Relaxed point defects in CuVO3 (R-3)

Each is one defect in a periodic cell, named by the atoms that it adds and removes. Nearby atoms may have rearranged, and its site needn't be the most stable one. Unless it was free, the lattice is the bulk crystal's, which may come from another functional.

O in place of one Cu atom (Cu15O49V16, charge -2, atomic moments summing to 1 μB), loosely relaxed in r2SCAN:
80
Lattice="-4.9287 -8.5367 0 -9.8574 0 0 -4.9287 -2.8456 -9.3726" pbc="T T T"
V -9.935 -8.488 -9.155
V -14.82 -8.524 -9.076
V -7.438 -4.31 -9.126
V -12.37 -4.239 -9.072
O -8.908 -9.724 -8.477
O -13.908 -9.846 -8.367
O -16.425 -8.648 -8.351
O -6.83 -2.799 -8.435
O -11.469 -8.701 -8.304
O -14.14 -7.066 -8.3
O -9.229 -7.037 -8.342
O -11.418 -5.577 -8.321
O -6.524 -5.573 -8.317
O -13.923 -4.497 -8.327
O -9.04 -4.395 -8.323
O -11.716 -2.794 -8.29
Cu -7.44 -7.138 -7.375
Cu -9.861 -2.793 -7.365
Cu -12.317 -7.161 -7.337
Cu -17.799 -10.153 -6.871
Cu -11.545 -10.476 -6.802
Cu -14.744 -5.716 -6.774
Cu -9.837 -5.707 -6.698
O -4.841 -2.501 -6.474
O -15.286 -10.065 -5.805
O -8.424 -8.467 -5.827
O -13.195 -8.232 -5.756
O -15.776 -7.313 -5.82
O -12.96 -5.653 -5.762
O -8.182 -3.053 -5.816
O -10.819 -7.156 -5.69
O -8.064 -5.836 -5.72
O -10.59 -4.15 -5.705
O -5.77 -4.472 -5.624
O -12.805 -2.816 -5.423
O -11.089 -9.729 -5.194
V -14.765 -8.576 -5.042
V -9.902 -8.447 -4.877
V -12.194 -4.324 -4.901
V -7.338 -4.329 -4.945
V -4.863 -2.805 -4.681
V -7.373 -7.163 -4.425
V -9.764 -2.849 -4.387
V -12.379 -7.098 -4.337
O -6.448 -8.519 -3.685
O -3.925 -4.094 -3.66
O -9.075 -1.361 -3.661
O -4.29 -1.39 -3.661
O -8.995 -7.296 -3.602
O -13.994 -7.235 -3.608
O -11.638 -5.619 -3.565
O -8.855 -4.181 -3.599
O -6.457 -3.171 -3.642
O -6.733 -5.808 -3.547
O -11.247 -2.988 -3.481
O -11.466 -8.235 -3.379
Cu -4.912 -5.582 -2.779
Cu -7.275 -1.503 -2.812
Cu -2.503 -1.457 -2.777
Cu -9.834 -5.683 -2.664
Cu -14.798 -8.525 -2.037
Cu -9.902 -8.521 -1.972
Cu -7.393 -4.253 -2.016
Cu -12.316 -4.195 -2.011
O -8.103 -8.56 -1.163
O -13.268 -5.764 -1.212
O -13.026 -8.549 -1.07
O -10.736 -6.906 -1.085
O -5.846 -6.943 -1.12
O -8.353 -5.767 -1.099
O -10.533 -4.277 -1.066
O -5.615 -4.293 -1.105
O -8.28 -2.672 -1.126
O -3.362 -2.65 -1.099
O -10.799 -1.517 -1.1
O -5.921 -1.527 -1.102
V -7.445 -7.125 -0.356
V -12.38 -7.048 -0.381
V -9.848 -2.802 -0.324
V -4.979 -2.812 -0.301

O in place of one V atom (Cu16O49V15, charge -1), loosely relaxed in r2SCAN:
80
Lattice="-4.9287 -8.5367 0 -9.8574 0 0 -4.9287 -2.8456 -9.3726" pbc="T T T"
V -9.818 -8.505 -9.091
V -12.345 -4.276 -9.09
V -14.798 -8.529 -9.039
V -7.41 -4.22 -9.044
O -11.444 -8.629 -8.364
O -8.929 -9.853 -8.328
O -13.859 -9.83 -8.282
O -16.398 -8.679 -8.288
O -14.134 -7.056 -8.293
O -9.175 -7.046 -8.323
O -11.381 -5.559 -8.334
O -6.477 -5.543 -8.301
O -13.937 -4.4 -8.308
O -9.005 -4.389 -8.29
O -11.654 -2.806 -8.348
O -6.707 -2.749 -8.287
Cu -12.309 -7.094 -7.379
Cu -7.413 -7.083 -7.343
Cu -9.882 -2.855 -7.331
Cu -4.928 -2.856 -7.184
Cu -12.396 -9.99 -6.707
Cu -17.25 -9.935 -6.728
Cu -14.774 -5.741 -6.682
Cu -9.817 -5.641 -6.642
O -10.567 -9.89 -5.97
O -5.841 -4.179 -5.893
O -13.188 -3 -5.939
O -15.482 -10.01 -5.833
O -13.207 -8.43 -5.813
O -8.274 -8.41 -5.773
O -15.711 -7.262 -5.778
O -10.786 -7.217 -5.824
O -12.971 -5.777 -5.774
O -8.04 -5.774 -5.691
O -10.742 -4.111 -5.724
O -8.351 -3.018 -5.738
V -9.922 -8.606 -5.093
V -14.794 -8.602 -5.024
V -12.508 -4.201 -4.966
V -7.223 -4.185 -4.926
V -12.283 -7.113 -4.425
V -7.439 -7.084 -4.414
V -9.894 -2.988 -4.409
O -11.363 -8.513 -3.708
O -6.445 -8.421 -3.652
O -9.238 -1.436 -3.675
O -13.874 -7.313 -3.632
O -8.971 -7.28 -3.59
O -11.53 -5.811 -3.614
O -6.687 -5.685 -3.608
O -11.526 -2.98 -3.643
O -13.582 -4.392 -3.526
O -9.1 -4.24 -3.549
O -6.855 -3.192 -3.483
O -4.744 -2.402 -3.49
O -4.186 -1.188 -3.459
Cu -4.904 -5.683 -2.76
Cu -7.398 -1.47 -2.785
Cu -2.377 -1.391 -2.673
Cu -9.865 -5.777 -2.612
Cu -14.757 -8.529 -2.076
Cu -12.275 -4.273 -2.07
Cu -9.872 -8.496 -2.021
Cu -7.442 -4.317 -2.044
O -12.982 -8.576 -1.127
O -10.698 -6.969 -1.064
O -5.768 -6.935 -1.128
O -13.214 -5.798 -1.069
O -8.318 -5.76 -1.06
O -5.558 -4.293 -1.108
O -8.298 -2.694 -1.057
O -3.307 -2.621 -1.06
O -10.794 -1.499 -1.099
O -5.885 -1.521 -1.109
O -8.045 -8.525 -1.038
O -10.595 -4.283 -1.039
V -4.929 -2.821 -0.365
V -12.33 -7.139 -0.312
V -7.335 -7.068 -0.308
V -9.898 -2.814 -0.298

O in place of one V atom (Cu16O49V15, charge -3, atomic moments summing to 2 μB), loosely relaxed in r2SCAN:
80
Lattice="-4.9287 -8.5367 0 -9.8574 0 0 -4.9287 -2.8456 -9.3726" pbc="T T T"
V -9.834 -8.524 -9.103
V -12.332 -4.287 -9.098
V -7.399 -4.232 -9.061
V -14.804 -8.536 -9.049
O -11.454 -8.622 -8.358
O -8.939 -9.864 -8.32
O -13.857 -9.84 -8.277
O -16.402 -8.684 -8.276
O -14.13 -7.065 -8.284
O -9.174 -7.054 -8.344
O -11.37 -5.574 -8.329
O -6.479 -5.563 -8.308
O -13.927 -4.413 -8.302
O -9.001 -4.405 -8.307
O -11.647 -2.815 -8.343
O -6.708 -2.767 -8.285
Cu -12.3 -7.096 -7.376
Cu -7.414 -7.083 -7.356
Cu -9.889 -2.865 -7.359
Cu -4.936 -2.852 -7.186
Cu -12.41 -10 -6.686
Cu -17.248 -9.943 -6.707
Cu -14.764 -5.74 -6.681
Cu -9.823 -5.644 -6.658
O -10.576 -9.872 -5.984
O -5.853 -4.186 -5.916
O -13.197 -2.993 -5.933
O -15.471 -9.993 -5.826
O -13.207 -8.415 -5.802
O -8.276 -8.402 -5.777
O -15.703 -7.255 -5.783
O -10.768 -7.206 -5.801
O -12.948 -5.781 -5.777
O -8.365 -3.026 -5.757
O -8.041 -5.777 -5.713
O -10.74 -4.108 -5.729
V -9.923 -8.613 -5.079
V -14.794 -8.591 -5.009
V -12.521 -4.185 -4.94
V -7.224 -4.187 -4.926
V -12.292 -7.097 -4.431
V -7.438 -7.084 -4.438
V -9.887 -2.985 -4.433
O -11.375 -8.499 -3.711
O -6.437 -8.41 -3.654
O -11.513 -2.96 -3.662
O -9.226 -1.433 -3.675
O -13.877 -7.299 -3.625
O -8.959 -7.248 -3.595
O -11.539 -5.799 -3.603
O -6.686 -5.688 -3.634
O -13.593 -4.398 -3.561
O -9.104 -4.242 -3.563
O -6.865 -3.2 -3.519
O -4.774 -2.345 -3.469
O -4.166 -1.119 -3.482
Cu -4.915 -5.686 -2.756
Cu -7.378 -1.469 -2.794
Cu -2.343 -1.383 -2.656
Cu -9.86 -5.768 -2.611
Cu -14.76 -8.533 -2.068
Cu -9.853 -8.476 -1.991
Cu -12.305 -4.275 -2.039
Cu -7.443 -4.309 -2.021
O -12.989 -8.585 -1.112
O -10.703 -6.966 -1.053
O -5.773 -6.946 -1.113
O -13.225 -5.807 -1.064
O -8.327 -5.764 -1.057
O -5.569 -4.306 -1.116
O -8.286 -2.7 -1.054
O -3.299 -2.647 -1.072
O -10.783 -1.507 -1.085
O -5.887 -1.521 -1.108
O -8.042 -8.543 -1.044
O -10.592 -4.295 -1.035
V -4.924 -2.828 -0.366
V -12.338 -7.143 -0.29
V -7.349 -7.079 -0.281
V -9.886 -2.826 -0.278

O in place of one V atom (Cu16O49V15, charge -5), loosely relaxed in r2SCAN:
80
Lattice="-4.9287 -8.5367 0 -9.8574 0 0 -4.9287 -2.8456 -9.3726" pbc="T T T"
V -14.823 -8.526 -9.055
V -9.855 -8.525 -9.116
V -12.348 -4.292 -9.099
V -7.426 -4.239 -9.073
O -11.477 -8.603 -8.398
O -11.643 -2.819 -8.372
O -8.929 -9.859 -8.342
O -13.878 -9.838 -8.279
O -16.423 -8.675 -8.268
O -14.139 -7.054 -8.279
O -9.207 -7.062 -8.295
O -11.408 -5.582 -8.305
O -6.505 -5.57 -8.317
O -13.957 -4.398 -8.31
O -9.019 -4.402 -8.293
O -6.73 -2.78 -8.307
Cu -9.922 -2.882 -7.352
Cu -12.288 -7.118 -7.347
Cu -7.426 -7.082 -7.33
Cu -4.934 -2.857 -7.226
Cu -12.493 -10.018 -6.717
Cu -17.241 -9.92 -6.682
Cu -14.751 -5.741 -6.671
Cu -9.856 -5.723 -6.578
O -10.634 -9.826 -6.217
O -13.137 -3.028 -6.014
O -5.832 -4.184 -5.917
O -15.449 -9.992 -5.811
O -13.207 -8.408 -5.799
O -15.7 -7.266 -5.822
O -12.941 -5.766 -5.756
O -8.3 -8.432 -5.692
O -10.806 -7.263 -5.736
O -8.036 -5.784 -5.704
O -10.708 -4.123 -5.723
O -8.342 -3.036 -5.742
V -9.933 -8.847 -5.009
V -14.793 -8.553 -5
V -12.523 -4.168 -4.926
V -7.173 -4.178 -4.883
V -12.218 -7.098 -4.447
V -7.474 -7.067 -4.415
V -9.839 -2.98 -4.449
O -4.734 -1.9 -4.149
O -11.359 -8.505 -3.662
O -6.396 -8.369 -3.651
O -13.852 -7.295 -3.652
O -6.623 -5.678 -3.667
O -11.473 -2.97 -3.684
O -9.207 -1.432 -3.665
O -11.572 -5.758 -3.574
O -3.785 -4.267 -3.592
O -8.905 -7.117 -3.504
O -9.045 -4.212 -3.543
O -6.763 -3.172 -3.533
O -4.036 -1.013 -3.267
Cu -4.862 -5.672 -2.784
Cu -7.385 -1.486 -2.782
Cu -9.885 -5.697 -2.59
Cu -2.238 -1.421 -2.639
Cu -14.76 -8.511 -2.078
Cu -7.399 -4.284 -1.986
Cu -12.342 -4.248 -2.024
Cu -9.926 -8.484 -1.893
O -13.012 -8.579 -1.106
O -5.796 -6.96 -1.107
O -13.255 -5.804 -1.083
O -5.572 -4.317 -1.095
O -8.302 -2.703 -1.05
O -5.922 -1.579 -1.095
O -10.806 -1.522 -1.09
O -8.067 -8.544 -1.039
O -10.724 -6.949 -1.042
O -8.332 -5.755 -1.047
O -10.597 -4.303 -1.035
O -3.348 -2.688 -1.041
V -12.367 -7.134 -0.281
V -7.379 -7.081 -0.286
V -4.943 -2.852 -0.288
V -9.895 -2.831 -0.261

O in place of one V atom (Cu16O49V15, charge -2, atomic moments summing to 1.2 μB), loosely relaxed in r2SCAN:
80
Lattice="-4.9287 -8.5367 0 -9.8574 0 0 -4.9287 -2.8456 -9.3726" pbc="T T T"
V -14.799 -8.527 -9.052
V -9.822 -8.508 -9.102
V -12.339 -4.277 -9.095
V -7.406 -4.22 -9.055
O -11.444 -8.624 -8.36
O -8.934 -9.854 -8.329
O -13.856 -9.827 -8.283
O -16.394 -8.682 -8.282
O -14.135 -7.055 -8.291
O -9.173 -7.044 -8.331
O -11.375 -5.563 -8.328
O -6.474 -5.547 -8.303
O -13.935 -4.399 -8.31
O -9.007 -4.392 -8.298
O -11.64 -2.808 -8.346
O -6.703 -2.75 -8.284
Cu -12.307 -7.097 -7.383
Cu -7.408 -7.086 -7.358
Cu -9.88 -2.855 -7.342
Cu -4.934 -2.853 -7.187
Cu -12.405 -9.992 -6.698
Cu -17.245 -9.943 -6.725
Cu -14.774 -5.744 -6.685
Cu -9.823 -5.645 -6.658
O -10.573 -9.89 -5.972
O -5.846 -4.183 -5.9
O -13.193 -3.003 -5.942
O -15.475 -10.015 -5.82
O -13.209 -8.422 -5.806
O -8.272 -8.405 -5.782
O -15.709 -7.266 -5.78
O -10.779 -7.221 -5.811
O -12.965 -5.782 -5.779
O -8.044 -5.778 -5.704
O -10.739 -4.114 -5.724
O -8.36 -3.025 -5.746
V -9.916 -8.618 -5.085
V -14.797 -8.6 -5.012
V -12.512 -4.205 -4.96
V -7.229 -4.196 -4.928
V -12.284 -7.115 -4.429
V -7.442 -7.087 -4.429
V -9.89 -2.99 -4.414
O -11.374 -8.512 -3.709
O -6.442 -8.414 -3.651
O -9.235 -1.44 -3.667
O -13.875 -7.309 -3.629
O -8.962 -7.269 -3.596
O -11.524 -5.813 -3.614
O -6.689 -5.685 -3.617
O -11.52 -2.984 -3.634
O -13.571 -4.406 -3.536
O -9.108 -4.251 -3.546
O -6.871 -3.201 -3.504
O -4.748 -2.374 -3.477
O -4.186 -1.142 -3.49
Cu -7.4 -1.469 -2.77
Cu -4.91 -5.686 -2.748
Cu -2.359 -1.391 -2.652
Cu -9.866 -5.784 -2.603
Cu -14.758 -8.528 -2.069
Cu -12.284 -4.278 -2.079
Cu -7.446 -4.307 -2.052
Cu -9.868 -8.49 -1.988
O -12.985 -8.574 -1.116
O -10.693 -6.963 -1.065
O -5.765 -6.931 -1.127
O -13.211 -5.786 -1.068
O -8.315 -5.742 -1.065
O -5.568 -4.295 -1.113
O -8.293 -2.697 -1.059
O -3.306 -2.626 -1.063
O -10.79 -1.498 -1.09
O -5.891 -1.524 -1.102
O -8.047 -8.524 -1.037
O -10.61 -4.284 -1.039
V -4.929 -2.823 -0.361
V -12.327 -7.135 -0.298
V -7.334 -7.07 -0.293
V -9.898 -2.815 -0.286

O in place of one V atom (Cu16O49V15, charge -4, atomic moments summing to 1.1 μB), loosely relaxed in r2SCAN:
80
Lattice="-4.9287 -8.5367 0 -9.8574 0 0 -4.9287 -2.8456 -9.3726" pbc="T T T"
V -9.851 -8.522 -9.113
V -12.349 -4.291 -9.095
V -7.432 -4.236 -9.061
V -14.815 -8.526 -9.042
O -11.475 -8.607 -8.397
O -11.646 -2.819 -8.371
O -8.924 -9.858 -8.348
O -13.875 -9.837 -8.274
O -16.419 -8.675 -8.272
O -14.133 -7.058 -8.278
O -9.202 -7.063 -8.298
O -11.402 -5.581 -8.309
O -6.501 -5.565 -8.319
O -13.954 -4.404 -8.306
O -9.02 -4.403 -8.286
O -6.727 -2.778 -8.31
Cu -12.288 -7.119 -7.347
Cu -7.424 -7.085 -7.327
Cu -9.923 -2.881 -7.347
Cu -4.925 -2.864 -7.231
Cu -12.483 -10.018 -6.716
Cu -17.23 -9.92 -6.69
Cu -14.748 -5.742 -6.67
Cu -9.86 -5.72 -6.576
O -10.618 -9.836 -6.224
O -13.148 -3.02 -6.011
O -5.836 -4.187 -5.917
O -15.45 -9.99 -5.811
O -13.204 -8.415 -5.796
O -15.697 -7.263 -5.812
O -12.936 -5.771 -5.754
O -8.299 -8.442 -5.689
O -10.802 -7.274 -5.735
O -8.044 -5.794 -5.698
O -10.714 -4.12 -5.72
O -8.348 -3.036 -5.743
V -9.934 -8.839 -5.032
V -14.792 -8.554 -5.005
V -12.526 -4.164 -4.932
V -7.177 -4.178 -4.886
V -12.224 -7.094 -4.438
V -7.479 -7.065 -4.403
V -9.836 -2.98 -4.446
O -4.749 -1.892 -4.112
O -11.349 -8.506 -3.658
O -6.634 -5.678 -3.656
O -11.481 -2.972 -3.686
O -9.215 -1.43 -3.664
O -6.41 -8.375 -3.645
O -13.855 -7.296 -3.648
O -11.566 -5.765 -3.572
O -3.78 -4.266 -3.587
O -8.922 -7.127 -3.5
O -9.051 -4.209 -3.536
O -6.77 -3.168 -3.539
O -4.028 -1.039 -3.239
Cu -4.864 -5.669 -2.791
Cu -7.396 -1.482 -2.778
Cu -2.246 -1.417 -2.652
Cu -9.885 -5.691 -2.577
Cu -14.76 -8.504 -2.079
Cu -12.338 -4.251 -2.035
Cu -7.4 -4.276 -1.99
Cu -9.923 -8.484 -1.947
O -13.004 -8.583 -1.113
O -5.797 -6.962 -1.107
O -13.25 -5.806 -1.088
O -5.569 -4.314 -1.098
O -8.303 -2.698 -1.052
O -5.908 -1.567 -1.097
O -10.808 -1.517 -1.101
O -8.076 -8.542 -1.033
O -10.716 -6.959 -1.043
O -8.33 -5.753 -1.049
O -10.602 -4.301 -1.034
O -3.343 -2.683 -1.04
V -12.368 -7.135 -0.291
V -7.373 -7.072 -0.294
V -9.901 -2.83 -0.272
V -4.942 -2.849 -0.297

Cu in place of one O atom (Cu17O47V16, charge +1, atomic moments summing to 1.7 μB), loosely relaxed in r2SCAN:
80
Lattice="-4.9287 -8.5367 0 -9.8574 0 0 -4.9287 -2.8456 -9.3726" pbc="T T T"
V -12.344 -4.332 -9.237
V -7.338 -4.354 -9.106
V -9.786 -8.654 -9.027
V -14.722 -8.603 -9.036
O -13.777 -9.909 -8.261
O -16.317 -8.784 -8.25
O -11.393 -8.794 -8.285
O -9.102 -7.179 -8.33
O -14.063 -7.14 -8.288
O -11.312 -5.674 -8.325
O -6.424 -5.649 -8.309
O -13.901 -4.511 -8.342
O -8.942 -4.531 -8.334
O -6.688 -2.895 -8.33
O -8.866 -9.949 -8.216
O -11.548 -2.942 -8.231
Cu -12.28 -7.215 -7.421
Cu -7.327 -7.18 -7.375
Cu -4.944 -2.927 -7.374
Cu -9.796 -2.947 -7.343
Cu -9.644 -5.797 -6.802
Cu -12.351 -9.902 -6.683
Cu -14.736 -5.626 -6.667
Cu -11.615 -4.437 -6.711
Cu -17.241 -9.918 -6.595
O -13.187 -8.229 -5.762
O -15.728 -7.126 -5.798
O -10.779 -7.09 -5.777
O -5.834 -4.035 -5.802
O -8.473 -2.927 -5.822
O -15.45 -9.892 -5.727
O -10.632 -9.859 -5.717
O -8.28 -8.307 -5.742
O -8.061 -5.685 -5.712
O -12.904 -5.496 -5.687
O -13.327 -2.871 -5.69
V -14.806 -8.392 -4.996
V -9.894 -8.418 -4.976
V -7.373 -4.201 -4.947
V -12.635 -4.088 -4.48
V -12.335 -6.985 -4.387
V -7.446 -7.046 -4.382
V -9.74 -2.668 -4.411
V -4.992 -2.671 -4.443
O -11.445 -2.892 -3.767
O -9.033 -4.094 -3.662
O -6.67 -2.947 -3.662
O -11.4 -8.285 -3.621
O -6.455 -8.34 -3.631
O -13.937 -7.151 -3.628
O -9.022 -7.193 -3.581
O -6.773 -5.577 -3.603
O -9.148 -1.276 -3.556
O -4.296 -1.293 -3.584
O -11.704 -5.517 -3.501
O -4.247 -4.154 -3.485
Cu -9.845 -5.622 -2.658
Cu -2.437 -1.375 -2.696
Cu -7.327 -1.342 -2.722
Cu -5.001 -5.736 -2.574
Cu -14.779 -8.582 -1.987
Cu -9.841 -8.56 -1.992
Cu -7.375 -4.323 -2.004
Cu -12.292 -4.385 -1.775
O -12.946 -8.61 -1.102
O -8.016 -8.637 -1.094
O -5.74 -7.03 -1.073
O -5.566 -4.405 -1.053
O -8.251 -2.797 -1.125
O -3.304 -2.76 -1.117
O -10.771 -1.627 -1.108
O -5.826 -1.614 -1.136
O -10.666 -7.041 -1.026
O -13.206 -5.932 -0.996
O -8.274 -5.865 -1.047
O -10.464 -4.412 -1.042
V -7.352 -7.191 -0.295
V -9.816 -2.913 -0.298
V -4.918 -2.92 -0.333
V -12.238 -7.212 -0.218

Cu in place of one O atom (Cu17O47V16, charge +3), loosely relaxed in r2SCAN:
80
Lattice="-4.9287 -8.5367 0 -9.8574 0 0 -4.9287 -2.8456 -9.3726" pbc="T T T"
V -12.315 -4.384 -9.221
V -7.336 -4.352 -9.09
V -9.78 -8.668 -9.022
V -14.714 -8.609 -9.03
O -11.385 -5.706 -8.368
O -13.756 -9.911 -8.263
O -11.385 -8.806 -8.287
O -9.094 -7.184 -8.346
O -14.071 -7.144 -8.283
O -6.416 -5.655 -8.307
O -8.961 -4.56 -8.324
O -13.879 -4.514 -8.331
O -6.683 -2.91 -8.32
O -8.855 -9.955 -8.209
O -16.312 -8.815 -8.244
O -11.563 -2.989 -8.238
Cu -12.294 -7.244 -7.425
Cu -7.318 -7.196 -7.382
Cu -9.776 -2.944 -7.374
Cu -4.919 -2.949 -7.39
Cu -9.669 -5.798 -6.831
Cu -12.338 -9.907 -6.689
Cu -11.671 -4.417 -6.738
Cu -17.239 -9.949 -6.574
Cu -14.744 -5.601 -6.643
O -13.182 -8.207 -5.761
O -15.733 -7.126 -5.807
O -10.763 -7.073 -5.791
O -5.864 -4.018 -5.788
O -8.467 -2.917 -5.815
O -15.432 -9.899 -5.719
O -10.633 -9.866 -5.702
O -8.277 -8.316 -5.739
O -8.063 -5.69 -5.747
O -12.891 -5.474 -5.681
O -13.338 -2.86 -5.635
V -14.802 -8.374 -5
V -9.88 -8.383 -4.971
V -7.43 -4.232 -4.986
V -12.648 -4.087 -4.463
V -7.435 -7.051 -4.375
V -12.343 -6.98 -4.385
V -9.747 -2.633 -4.387
V -5.093 -2.627 -4.437
O -11.442 -2.883 -3.766
O -9.016 -4.082 -3.683
O -11.412 -8.27 -3.627
O -6.458 -8.335 -3.631
O -9.024 -7.191 -3.588
O -13.939 -7.123 -3.633
O -6.799 -5.558 -3.611
O -6.654 -2.908 -3.629
O -4.325 -1.292 -3.574
O -11.698 -5.498 -3.513
O -4.274 -4.126 -3.536
O -9.156 -1.252 -3.531
Cu -9.829 -5.604 -2.672
Cu -2.444 -1.369 -2.698
Cu -7.329 -1.31 -2.695
Cu -5.006 -5.705 -2.587
Cu -14.764 -8.588 -1.961
Cu -9.839 -8.565 -1.983
Cu -7.38 -4.325 -2.001
Cu -12.266 -4.4 -1.783
O -8.009 -8.652 -1.083
O -5.733 -7.035 -1.076
O -8.268 -5.876 -1.058
O -5.557 -4.412 -1.066
O -8.235 -2.785 -1.114
O -3.288 -2.778 -1.141
O -10.764 -1.627 -1.092
O -5.813 -1.624 -1.123
O -12.926 -8.654 -1.048
O -10.664 -7.053 -1.024
O -13.196 -5.942 -1.008
O -10.439 -4.415 -1.043
V -4.874 -2.937 -0.368
V -7.347 -7.188 -0.307
V -9.823 -2.914 -0.292
V -12.233 -7.194 -0.225

Cu in place of one O atom (Cu17O47V16, charge -1), loosely relaxed in r2SCAN:
80
Lattice="-4.9287 -8.5367 0 -9.8574 0 0 -4.9287 -2.8456 -9.3726" pbc="T T T"
V -12.331 -4.305 -9.202
V -7.336 -4.352 -9.109
V -14.723 -8.608 -9.05
V -9.787 -8.63 -9.04
O -13.794 -9.917 -8.262
O -16.335 -8.765 -8.28
O -11.399 -8.783 -8.289
O -9.115 -7.154 -8.307
O -14.066 -7.136 -8.296
O -11.344 -5.635 -8.319
O -6.413 -5.645 -8.308
O -13.885 -4.491 -8.329
O -8.94 -4.507 -8.336
O -11.562 -2.929 -8.269
O -6.679 -2.883 -8.339
O -8.873 -9.937 -8.223
Cu -12.284 -7.207 -7.415
Cu -7.319 -7.162 -7.376
Cu -4.952 -2.913 -7.379
Cu -9.791 -2.961 -7.302
Cu -9.637 -5.794 -6.756
Cu -12.336 -9.891 -6.675
Cu -14.723 -5.656 -6.664
Cu -17.279 -9.864 -6.641
Cu -11.556 -4.431 -6.631
O -15.495 -9.88 -5.788
O -13.204 -8.248 -5.77
O -15.727 -7.138 -5.772
O -10.808 -7.111 -5.775
O -5.797 -4.045 -5.795
O -13.325 -2.851 -5.78
O -8.409 -2.921 -5.809
O -10.615 -9.876 -5.713
O -8.298 -8.286 -5.735
O -8.038 -5.663 -5.702
O -12.934 -5.504 -5.666
V -14.806 -8.452 -4.992
V -9.922 -8.44 -4.955
V -7.331 -4.178 -4.93
V -12.639 -4.026 -4.503
V -9.783 -2.747 -4.475
V -12.345 -6.962 -4.386
V -7.442 -7.047 -4.391
V -4.866 -2.737 -4.447
O -9.048 -4.119 -3.682
O -6.631 -2.967 -3.654
O -11.462 -2.877 -3.712
O -6.462 -8.351 -3.629
O -11.405 -8.291 -3.62
O -13.929 -7.184 -3.616
O -9.015 -7.19 -3.579
O -6.772 -5.585 -3.591
O -9.188 -1.294 -3.629
O -4.289 -1.298 -3.589
O -11.724 -5.529 -3.488
O -4.256 -4.186 -3.439
Cu -7.351 -1.361 -2.766
Cu -9.852 -5.628 -2.666
Cu -2.428 -1.362 -2.679
Cu -5.013 -5.756 -2.575
Cu -14.771 -8.589 -2.008
Cu -9.847 -8.567 -1.995
Cu -7.368 -4.318 -2.005
Cu -12.317 -4.399 -1.792
O -12.956 -8.649 -1.113
O -8.015 -8.634 -1.099
O -5.749 -7.03 -1.077
O -10.468 -4.4 -1.054
O -8.232 -2.786 -1.109
O -3.29 -2.76 -1.109
O -10.748 -1.616 -1.094
O -5.829 -1.599 -1.114
O -10.676 -7.048 -1.034
O -13.229 -5.934 -0.999
O -8.277 -5.858 -1.045
O -5.568 -4.386 -1.022
V -7.352 -7.191 -0.289
V -9.807 -2.914 -0.298
V -4.902 -2.901 -0.32
V -12.248 -7.224 -0.222

Cu in place of one O atom (Cu17O47V16, charge +2, atomic moments summing to 0.8 μB), loosely relaxed in r2SCAN:
80
Lattice="-4.9287 -8.5367 0 -9.8574 0 0 -4.9287 -2.8456 -9.3726" pbc="T T T"
V -12.326 -4.363 -9.21
V -7.339 -4.351 -9.097
V -9.793 -8.656 -9.029
V -14.712 -8.605 -9.035
O -11.384 -5.686 -8.361
O -13.774 -9.911 -8.26
O -16.321 -8.797 -8.257
O -11.392 -8.797 -8.285
O -9.105 -7.173 -8.345
O -14.071 -7.136 -8.283
O -6.418 -5.65 -8.307
O -8.958 -4.55 -8.332
O -13.883 -4.497 -8.325
O -6.688 -2.896 -8.326
O -8.864 -9.946 -8.221
O -11.568 -2.97 -8.25
Cu -12.295 -7.237 -7.421
Cu -7.318 -7.186 -7.385
Cu -9.789 -2.949 -7.361
Cu -4.933 -2.928 -7.379
Cu -9.652 -5.808 -6.818
Cu -12.35 -9.906 -6.676
Cu -11.624 -4.448 -6.711
Cu -17.252 -9.939 -6.597
Cu -14.739 -5.618 -6.647
O -13.193 -8.227 -5.758
O -15.734 -7.131 -5.793
O -10.776 -7.088 -5.8
O -5.835 -4.026 -5.79
O -8.484 -2.932 -5.819
O -15.456 -9.898 -5.727
O -10.626 -9.864 -5.716
O -8.279 -8.311 -5.748
O -8.068 -5.689 -5.724
O -12.905 -5.495 -5.684
O -13.308 -2.874 -5.66
V -14.814 -8.402 -4.993
V -9.886 -8.4 -4.978
V -7.385 -4.219 -4.959
V -12.637 -4.093 -4.473
V -12.345 -6.991 -4.387
V -7.435 -7.046 -4.382
V -9.741 -2.671 -4.396
V -5.053 -2.643 -4.436
O -9.013 -4.094 -3.658
O -11.437 -2.898 -3.749
O -6.664 -2.907 -3.654
O -11.408 -8.28 -3.623
O -6.458 -8.34 -3.628
O -9.023 -7.2 -3.591
O -13.933 -7.138 -3.623
O -6.78 -5.577 -3.598
O -9.162 -1.26 -3.555
O -4.297 -1.295 -3.579
O -11.691 -5.513 -3.522
O -4.249 -4.138 -3.51
Cu -9.834 -5.622 -2.665
Cu -2.432 -1.372 -2.697
Cu -7.339 -1.316 -2.704
Cu -4.997 -5.712 -2.581
Cu -14.766 -8.583 -1.97
Cu -9.84 -8.561 -1.993
Cu -7.382 -4.32 -1.995
Cu -12.27 -4.387 -1.786
O -12.935 -8.647 -1.053
O -8.015 -8.643 -1.089
O -5.738 -7.028 -1.078
O -5.565 -4.398 -1.063
O -8.236 -2.777 -1.112
O -3.289 -2.762 -1.137
O -10.76 -1.619 -1.093
O -5.818 -1.609 -1.125
O -10.666 -7.043 -1.033
O -13.202 -5.928 -1.015
O -8.274 -5.87 -1.046
O -10.446 -4.404 -1.046
V -4.886 -2.918 -0.362
V -7.347 -7.195 -0.299
V -9.822 -2.908 -0.292
V -12.236 -7.181 -0.229
